Relaxed crystal structures

Ag2InSbO6 (Fmmm), relaxed in r2SCAN+rVV10:
{"group": "Fmmm", "cell": {"a": 6.475, "b": 7.648, "c": 10.432}, "sites": [["Ag", "8f", 0.25, 0.25, 0.25], ["In", "4a", 0, 0, 0], ["Sb", "4b", 0, 0, 0.5], ["O", "8h", 0, 0.2571, 0], ["O", "16n", 0.2305, 0, 0.3668]]}

Ag2InSbO6 (Pn-3), relaxed in r2SCAN+rVV10:
{"group": "Pn-3", "origin": 2, "cell": {"a": 7.833}, "sites": [["Ag", "2a", 0.25, 0.25, 0.25], ["Ag", "6d", 0.25, 0.75, 0.75], ["In", "4b", 0, 0, 0], ["Sb", "4c", 0.5, 0.5, 0.5], ["O", "24h", 0.261, 0.5541, 0.4332]]}

Ag2InSbO6 (P2/m), relaxed in r2SCAN+rVV10:
{"group": "P2/m", "cell": {"a": 6.695, "b": 3.11, "c": 6.567, "beta": 109.47}, "sites": [["In", "1a", 0, 0, 0], ["Sb", "1e", 0.5, 0.5, 0], ["Ag", "1f", 0, 0.5, 0.5], ["Ag", "1g", 0.5, 0, 0.5], ["O", "2m", 0.1024, 0, 0.3579], ["O", "2m", 0.5852, 0, 0.2076], ["O", "2n", 0.22, 0.5, 0.0276]]}

Ag2InSbO6 (P1), relaxed in r2SCAN+rVV10:
{"group": "P1", "cell": {"a": 6.38, "b": 6.126, "c": 5.591, "alpha": 56.48, "beta": 55.33, "gamma": 50.13}, "sites": [["Ag", "1a", 0.36, 0.33, 0.35], ["Ag", "1a", 0.645, 0.593, 0.6776], ["In", "1a", 0.1602, 0.1092, 0.1703], ["Sb", "1a", 0.8506, 0.8077, 0.8564], ["O", "1a", 0.5611, 0.9194, 0.2429], ["O", "1a", 0.1836, 0.5207, 1.0024], ["O", "1a", 0.9041, 0.1606, 0.6292], ["O", "1a", 0.4909, 0.0025, 0.7498], ["O", "1a", 0.7992, 0.4515, 0.0224], ["O", "1a", 0.0983, 0.733, 0.4507]]}

Ag2InSbO6 (Ibca), relaxed in r2SCAN+rVV10:
{"group": "Ibca", "cell": {"a": 9.927, "b": 10.053, "c": 10.407}, "sites": [["Sb", "8b", 0.25, 0.25, 0.25], ["In", "8c", 0.4622, 0, 0.25], ["Ag", "8d", 0.25, 0.4726, 0], ["Ag", "8e", 0, 0.25, 0.4755], ["O", "16f", 0.3755, 0.1609, 0.3785], ["O", "16f", 0.3938, 0.3658, 0.1767], ["O", "16f", 0.1802, 0.3888, 0.3659]]}

Ag2InSbO6 (P-1), relaxed in r2SCAN+rVV10:
{"group": "P-1", "cell": {"a": 7.403, "b": 6.351, "c": 7.142, "alpha": 64.05, "beta": 95.23, "gamma": 65.02}, "sites": [["In", "1a", 0, 0, 0], ["Sb", "1c", 0, 0.5, 0], ["In", "1d", 0.5, 0, 0], ["Sb", "1e", 0.5, 0.5, 0], ["Ag", "1b", 0, 0, 0.5], ["Ag", "1g", 0, 0.5, 0.5], ["Ag", "1h", 0.5, 0.5, 0.5], ["Ag", "1f", 0.5, 0, 0.5], ["O", "2i", 0.1232, 0.7466, 0.3655], ["O", "2i", 0.0878, 0.2996, 0.3334], ["O", "2i", 0.5962, 0.1169, 0.2195], ["O", "2i", 0.5664, 0.5942, 0.2146], ["O", "2i", 0.1952, 0.1573, 0.0264], ["O", "2i", 0.2045, 0.6253, 0.0113]]}

Ag2InSbO6 (P-1), relaxed in r2SCAN+rVV10:
{"group": "P-1", "cell": {"a": 6.656, "b": 6.447, "c": 24.158, "alpha": 89.92, "beta": 90.95, "gamma": 89.93}, "sites": [["In", "2i", 0.2558, 0.9986, 0.0641], ["Sb", "2i", 0.2562, 0.4871, 0.0668], ["In", "2i", 0.7561, 0.2442, 0.0763], ["Sb", "2i", 0.7559, 0.7366, 0.0719], ["Sb", "2i", 0.7683, 0.9892, 0.2128], ["In", "2i", 0.7732, 0.497, 0.2154], ["Sb", "2i", 0.2655, 0.2359, 0.2035], ["In", "2i", 0.2695, 0.747, 0.2058], ["Ag", "2i", 0.6045, 0.2449, 0.3328], ["Ag", "2i", 0.6094, 0.7466, 0.3329], ["Ag", "2i", 0.1094, 1.0087, 0.3329], ["Ag", "2i", 0.1112, 0.4792, 0.3318], ["Ag", "2i", 0.8712, 0.2486, 0.4443], ["Ag", "2i", 0.868, 0.7469, 0.4439], ["Ag", "2i", 0.3673, 0.9993, 0.4459], ["Ag", "2i", 0.3669, 0.4969, 0.4458], ["O", "2i", 0.0629, 0.2617, 0.069], ["O", "2i", 0.4498, 0.2618, 0.0648], ["O", "2i", 0.0618, 0.7272, 0.0704], ["O", "2i", 0.4504, 0.727, 0.0675], ["O", "2i", 0.7574, 0.9762, 0.0233], ["O", "2i", 0.7576, 0.5089, 0.0155], ["O", "2i", 0.7529, 0.9672, 0.1294], ["O", "2i", 0.7547, 0.5168, 0.1264], ["O", "2i", 0.5733, 0.2298, 0.2091], ["O", "2i", 0.9596, 0.2269, 0.2029], ["O", "2i", 0.5775, 0.7599, 0.2213], ["O", "2i", 0.9612, 0.7623, 0.2158], ["O", "2i", 0.2739, 1.0077, 0.1512], ["O", "2i", 0.2705, 0.4786, 0.1501], ["O", "2i", 0.2684, 1.0197, 0.2596], ["O", "2i", 0.2588, 0.4676, 0.2552], ["O", "2i", 0.7885, 1.0136, 0.297], ["O", "2i", 0.7924, 0.4832, 0.306], ["O", "2i", 0.4292, 1.0014, 0.3632], ["O", "2i", 0.4243, 0.4858, 0.3624], ["O", "2i", 0.0588, 0.9946, 0.4206], ["O", "2i", 0.0594, 0.5006, 0.419], ["O", "2i", 0.6777, 0.9977, 0.4686], ["O", "2i", 0.6767, 0.4978, 0.4687]]}

Ag2InSbO6 (Cccm), relaxed in r2SCAN+rVV10:
{"group": "Cccm", "cell": {"a": 10.555, "b": 7.524, "c": 6.453}, "sites": [["Ag", "4a", 0, 0, 0.25], ["Ag", "4b", 0, 0.5, 0.25], ["In", "4e", 0.25, 0.25, 0], ["Sb", "4f", 0.25, 0.75, 0], ["O", "8l", 0.3306, 0.9869, 0], ["O", "16m", 0.1314, 0.1931, 0.2645]]}

Ag2InSbO6 (C2/c), relaxed in r2SCAN+rVV10:
{"group": "C2/c", "cell": {"a": 10.563, "b": 7.536, "c": 6.444, "beta": 94.77}, "sites": [["Ag", "4e", 0, -0.0018, 0.25], ["Ag", "4e", 0, 0.4967, 0.25], ["In", "4c", 0.25, 0.25, 0], ["Sb", "4d", 0.25, 0.25, 0.5], ["O", "8f", 0.3286, 0.9874, 0.0117], ["O", "8f", 0.1313, 0.1925, 0.2491], ["O", "8f", 0.1291, 0.1965, 0.7188]]}

Ag2InSbO6 (P-1), relaxed in r2SCAN+rVV10:
{"group": "P-1", "cell": {"a": 7.388, "b": 6.436, "c": 24.146, "alpha": 90.63, "beta": 90.6, "gamma": 64.59}, "sites": [["In", "2i", 0.2559, 0.8774, 0.0657], ["Sb", "2i", 0.2586, 0.3759, 0.0675], ["In", "2i", 0.7562, 0.8756, 0.0725], ["Sb", "2i", 0.7578, 0.3767, 0.0721], ["In", "2i", 0.7719, 0.6279, 0.2137], ["Sb", "2i", 0.7725, 0.1304, 0.212], ["Sb", "2i", 0.2699, 0.1277, 0.2059], ["In", "2i", 0.2707, 0.6339, 0.2047], ["Ag", "2i", 0.6104, 0.9589, 0.3325], ["Ag", "2i", 0.6117, 0.4537, 0.3322], ["Ag", "2i", 0.1172, 0.9618, 0.3335], ["Ag", "2i", 0.1088, 0.4494, 0.3329], ["Ag", "2i", 0.871, 0.8178, 0.4444], ["Ag", "2i", 0.8718, 0.3184, 0.4445], ["Ag", "2i", 0.3698, 0.8175, 0.4469], ["Ag", "2i", 0.3692, 0.3209, 0.4448], ["O", "2i", 0.4427, 0.053, 0.0623], ["O", "2i", 0.4595, 0.5086, 0.0707], ["O", "2i", 0.0553, 0.2468, 0.0674], ["O", "2i", 0.0724, 0.6986, 0.0736], ["O", "2i", 0.7432, 0.6108, 0.0153], ["O", "2i", 0.7735, 0.1338, 0.021], ["O", "2i", 0.7453, 0.6154, 0.1244], ["O", "2i", 0.7652, 0.1437, 0.1286], ["O", "2i", 0.5707, 0.9988, 0.2108], ["O", "2i", 0.5832, 0.4539, 0.2181], ["O", "2i", 0.9547, 0.8053, 0.2079], ["O", "2i", 0.9708, 0.2629, 0.2089], ["O", "2i", 0.2832, 0.8918, 0.1525], ["O", "2i", 0.2667, 0.3598, 0.1503], ["O", "2i", 0.2868, 0.896, 0.2599], ["O", "2i", 0.2463, 0.378, 0.2562], ["O", "2i", 0.7932, 0.6164, 0.3054], ["O", "2i", 0.7893, 0.1179, 0.2964], ["O", "2i", 0.4453, 0.7858, 0.3651], ["O", "2i", 0.4243, 0.3022, 0.3608], ["O", "2i", 0.0634, 0.9719, 0.4218], ["O", "2i", 0.0614, 0.474, 0.4202], ["O", "2i", 0.6789, 0.6639, 0.4698], ["O", "2i", 0.6778, 0.1647, 0.4672]]}

Ag2InSbO6 (Pnnn), relaxed in r2SCAN+rVV10:
{"group": "Pnnn", "origin": 2, "cell": {"a": 7.947, "b": 7.784, "c": 7.779}, "sites": [["Ag", "2a", 0.25, 0.25, 0.25], ["Ag", "2b", 0.75, 0.25, 0.25], ["Ag", "2c", 0.25, 0.25, 0.75], ["Ag", "2d", 0.25, 0.75, 0.25], ["In", "4f", 0, 0, 0], ["Sb", "4e", 0.5, 0.5, 0.5], ["O", "8m", 0.2603, 0.5623, 0.429], ["O", "8m", 0.4303, 0.2613, 0.5438], ["O", "8m", 0.5565, 0.4415, 0.261]]}

Ag2InSbO6 (Pc), relaxed in r2SCAN+rVV10:
{"group": "Pc", "cell": {"a": 5.734, "b": 34.013, "c": 5.596, "beta": 110.55}, "sites": [["Sb", "2a", -0.0124, 0.0355, 0.5146], ["In", "2a", 0.4873, 0.0354, 0.0155], ["Sb", "2a", -0.0117, 0.1066, 0.0153], ["In", "2a", 0.4877, 0.1061, 0.5156], ["Sb", "2a", -0.0151, 0.177, 0.5133], ["In", "2a", 0.4945, 0.1779, 0.0192], ["Sb", "2a", 0, 0.249, 0], ["In", "2a", 0.4626, 0.2492, 0.5367], ["Ag", "2a", 0.4453, 0.3211, 0.0141], ["Ag", "2a", 0.9528, 0.3151, 0.4857], ["Ag", "2a", 0.4613, 0.3737, 0.458], ["Ag", "2a", 0.9647, 0.3699, -0.0282], ["Ag", "2a", 0.4611, 0.4222, -0.0317], ["Ag", "2a", 0.9572, 0.4221, 0.4703], ["Ag", "2a", 0.4608, 0.4746, 0.4729], ["Ag", "2a", 0.9594, 0.4742, -0.0274], ["O", "2a", 0.1233, 0.0056, 0.8434], ["O", "2a", 0.6579, 0.0116, 0.3877], ["O", "2a", 0.3177, 0.0592, 0.6433], ["O", "2a", 0.8512, 0.0654, 0.1855], ["O", "2a", 0.317, 0.0824, 0.143], ["O", "2a", 0.8525, 0.0767, 0.686], ["O", "2a", 0.1245, 0.1359, 0.3469], ["O", "2a", 0.6586, 0.1306, 0.8862], ["O", "2a", 0.1237, 0.1481, 0.8476], ["O", "2a", 0.6579, 0.1527, 0.3837], ["O", "2a", 0.315, 0.2005, 0.6488], ["O", "2a", 0.8668, 0.2078, 0.1859], ["O", "2a", 0.3341, 0.2256, 0.1564], ["O", "2a", 0.8436, 0.2185, 0.673], ["O", "2a", 0.1512, 0.2852, 0.306], ["O", "2a", 0.6705, 0.2719, 0.8893], ["O", "2a", 0.1453, 0.284, 0.7984], ["O", "2a", 0.7757, 0.3528, 0.2003], ["O", "2a", 0.7485, 0.3387, 0.6708], ["O", "2a", 0.1685, 0.3857, 0.7515], ["O", "2a", 0.1614, 0.4078, 0.2483], ["O", "2a", 0.7505, 0.459, 0.189], ["O", "2a", 0.7531, 0.4375, 0.6912], ["O", "2a", 0.1659, 0.4891, 0.7546]]}

Ag2InSbO6 (Pnma), relaxed in r2SCAN+rVV10:
{"group": "Pnma", "cell": {"a": 6.892, "b": 7.309, "c": 10.343}, "sites": [["Sb", "4a", 0, 0, 0], ["In", "4c", 0.2395, 0.25, 0.2513], ["Ag", "4b", 0, 0, 0.5], ["Ag", "4c", 0.2625, 0.25, 0.7576], ["O", "4c", -0.0363, 0.25, 1.0705], ["O", "4c", 0.9893, 0.25, 0.3605], ["O", "8d", 0.1812, -0.0256, 0.1454], ["O", "8d", 0.7693, -0.0507, 0.1086]]}

Ag2InSbO6 (Imma), relaxed in r2SCAN+rVV10:
{"group": "Imma", "cell": {"a": 6.441, "b": 7.494, "c": 10.626}, "sites": [["Sb", "4a", 0, 0, 0], ["In", "4b", 0, 0, 0.5], ["Ag", "4c", 0.25, 0.25, 0.25], ["Ag", "4d", 0.25, 0.25, 0.75], ["O", "4e", 0, 0.25, 0.0705], ["O", "4e", 0, 0.25, 0.398], ["O", "16j", 0.2297, 0.9471, 0.1181]]}

Ag2InSbO6 (P-1), relaxed in r2SCAN+rVV10:
{"group": "P-1", "cell": {"a": 6.445, "b": 7.352, "c": 12.297, "alpha": 100.23, "beta": 90.57, "gamma": 115.76}, "sites": [["Ag", "2i", 0.0267, 0.0693, 0.3857], ["Ag", "2i", 0.041, 0.5767, 0.3915], ["Ag", "2i", 0.4633, 0.4277, 0.6076], ["Ag", "2i", 0.4621, 0.9428, 0.6227], ["In", "2i", 0.147, 0.7953, 0.1249], ["In", "2i", 0.1522, 0.3004, 0.1553], ["Sb", "2i", 0.3479, 0.2006, 0.8714], ["Sb", "2i", 0.3476, 0.6933, 0.851], ["O", "2i", 0.0188, 0.5057, 0.8445], ["O", "2i", 0.0753, 0.1194, 0.7666], ["O", "2i", 0.1026, 0.2044, 0.5508], ["O", "2i", 0.1483, 0.2524, 0.9783], ["O", "2i", 0.1745, 0.3513, 0.3338], ["O", "2i", 0.2224, 0.9019, 0.8783], ["O", "2i", 0.3189, 0.6587, 0.6846], ["O", "2i", 0.3295, 0.1146, 0.1422], ["O", "2i", 0.3806, 0.7234, 0.0178], ["O", "2i", 0.4009, 0.8014, 0.4575], ["O", "2i", 0.4372, 0.8319, 0.2332], ["O", "2i", 0.4735, 0.4858, 0.8391]]}

AgO (P42/mmc), relaxed in r2SCAN+rVV10:
{"group": "P4_2/mmc", "cell": {"a": 3.211, "c": 5.551}, "sites": [["Ag", "2c", 0, 0.5, 0], ["O", "2e", 0, 0, 0.25]]}
